Relaxed point defects in TlTb5Te4 (I4/m)

Each is one defect in a periodic cell, named by the atoms that it adds and removes. Nearby atoms may have rearranged, and its site needn't be the most stable one. Unless it was free, the lattice is the bulk crystal's, which may come from another functional.

One interstitial Zn atom (Tb35Te28Tl7Zn), relaxed in r2SCAN with the lattice free:
71
Lattice="-0.0279 -9.812 0.0245 9.8492 0.0279 -0.0209 -14.7779 14.6219 21.6879" pbc="T T T"
Tb 6.969 -8.795 0.007
Tb 0.897 -6.995 0.026
Te 7.857 -5.813 0.003
Tb 8.895 -2.838 0
Te 5.953 -1.882 0.002
Tb 2.771 -1.04 0.015
Tb 4.866 -4.989 0.122
Te 1.822 -4.083 0.103
Te 0.893 -6.876 3.123
Tb -2.123 -5.903 3.132
Tb 2.011 -3.965 3.132
Te -1.001 -2.998 3.123
Tb 5.848 -2.073 3.113
Te 2.944 -0.96 3.101
Tb -0.034 -0.028 3.102
Te 6.838 0.937 3.08
Tb 3.94 2.049 3.103
Tl 4.873 -4.915 3.152
Tb 4.877 -4.914 6.227
Te 1.904 -3.977 6.22
Tb -1.001 -2.863 6.212
Te -4.013 -1.967 6.214
Tb 2.824 -0.968 6.2
Tl -0.03 -0.021 6.187
Tb -2.882 0.931 6.195
Te 3.951 1.93 6.187
Tb 0.937 2.825 6.181
Te -1.967 3.938 6.193
Te -0.987 -2.98 9.307
Tb -3.999 -2.083 9.3
Te 2.953 -0.947 9.292
Tb -0.02 -0.014 9.275
Te -2.997 0.928 9.293
Tb -5.901 2.031 9.294
Te 0.937 2.961 9.262
Tb -2.084 3.937 9.278
Tl -4.939 4.882 9.309
Tb 2.058 5.863 9.277
Tb 0.959 2.846 12.333
Tb -7.018 -0.985 12.403
Tl -0.022 -0.003 12.359
Tb -2.877 0.952 12.395
Te -5.889 1.913 12.393
Te -1.955 3.951 12.368
Tb -4.932 4.885 12.392
Te -7.91 5.83 12.394
Tb -0.966 6.963 12.371
Te -3.973 7.864 12.374
Te -8.92 2.946 15.392
Tb -9.846 9.797 15.431
Te -3 0.932 15.49
Tb -5.904 2.064 15.504
Tb -2.081 3.949 15.468
Tl -4.922 4.898 15.473
Tb -7.77 5.84 15.501
Te -0.943 6.858 15.462
Tb -3.971 7.739 15.471
Te -6.862 8.861 15.471
Tb -8.639 2.956 18.375
Te -11.773 4.004 18.539
Tl -9.759 9.77 18.516
Tb -4.932 4.873 18.571
Te -7.882 5.905 18.595
Tb -10.804 6.962 18.58
Te -3.957 7.823 18.582
Tb -6.921 8.825 18.574
Tb -2.913 10.725 18.575
Te -5.799 11.703 18.576
Zn -10.643 11.725 20.009
Te -10.867 6.693 21.694
Tl -4.967 14.634 21.658
